Relaxed surfaces of NdNiSb2 (P4/nmm)

Miller indices refer to the conventional cell with roughly a = 4.4 Å, c = 9.8 Å. A slab's termination, or an adsorbate's site, needn't be the most stable one. Unless it was free, the lattice is the bulk crystal's, which may come from another functional.

A (101) slab with H added as an adsorbate (HNd8Ni8Sb16), relaxed in RPBE with the first 16 atoms held:
33
Lattice="8.8953 0 0 0 10.8348 0 0 0 22.6794" pbc="T T F"
Sb 1.112 7.79 6.366
Sb 5.56 7.79 6.366
Sb 1.112 2.941 7.006
Sb 5.56 2.941 7.006
Ni 3.336 8.438 7.358
Ni 7.783 8.438 7.358
Nd 3.336 5.618 8.006
Nd 7.783 5.618 8.006
Nd 1.112 10.644 8.149
Nd 5.56 10.644 8.149
Sb 3.336 2.354 8.885
Sb 7.783 2.354 8.885
Ni 1.112 7.704 8.996
Ni 5.56 7.704 8.996
Sb 3.336 8.868 9.814
Sb 7.783 8.868 9.814
Sb 5.56 5.476 10.378
Sb 1.112 5.564 10.374
Ni 3.348 6.651 11.169
Ni 7.771 6.651 11.169
Sb 1.112 1.139 11.254
Sb 5.56 1.193 11.33
Nd 3.233 3.715 12.084
Nd 7.886 3.715 12.084
Nd 1.112 8.671 12.208
Nd 5.56 8.78 12.171
Ni 5.56 5.954 12.822
Ni 1.112 5.678 12.931
Sb 3.31 0.568 13.16
Sb 7.809 0.568 13.16
H 1.112 4.081 13.202
Sb 3.338 6.693 13.757
Sb 7.781 6.693 13.757

A (101) slab with OH added as an adsorbate (HNd8Ni8OSb16), relaxed in RPBE with the first 16 atoms held:
34
Lattice="8.8953 0 0 0 10.8348 0 0 0 22.6794" pbc="T T F"
Sb 1.112 7.79 6.366
Sb 5.56 7.79 6.366
Sb 1.112 2.941 7.006
Sb 5.56 2.941 7.006
Ni 3.336 8.438 7.358
Ni 7.783 8.438 7.358
Nd 3.336 5.618 8.006
Nd 7.783 5.618 8.006
Nd 1.112 10.644 8.149
Nd 5.56 10.644 8.149
Sb 3.336 2.354 8.885
Sb 7.783 2.354 8.885
Ni 1.112 7.704 8.996
Ni 5.56 7.704 8.996
Sb 3.336 8.868 9.814
Sb 7.783 8.868 9.814
Sb 5.56 5.508 10.394
Sb 1.112 5.557 10.377
Sb 1.112 1.119 11.213
Ni 3.349 6.635 11.211
Ni 7.77 6.635 11.211
Sb 5.56 1.248 11.309
Nd 3.141 3.746 12.183
Nd 7.978 3.746 12.183
Nd 1.112 8.726 12.196
Nd 5.56 8.823 12.157
Ni 5.56 5.903 12.839
Ni 1.112 6.024 12.904
Sb 3.321 0.566 13.126
Sb 7.799 0.566 13.126
O 1.112 3.855 13.503
Sb 3.406 6.793 13.802
Sb 7.713 6.793 13.803
H 1.111 3.84 14.473
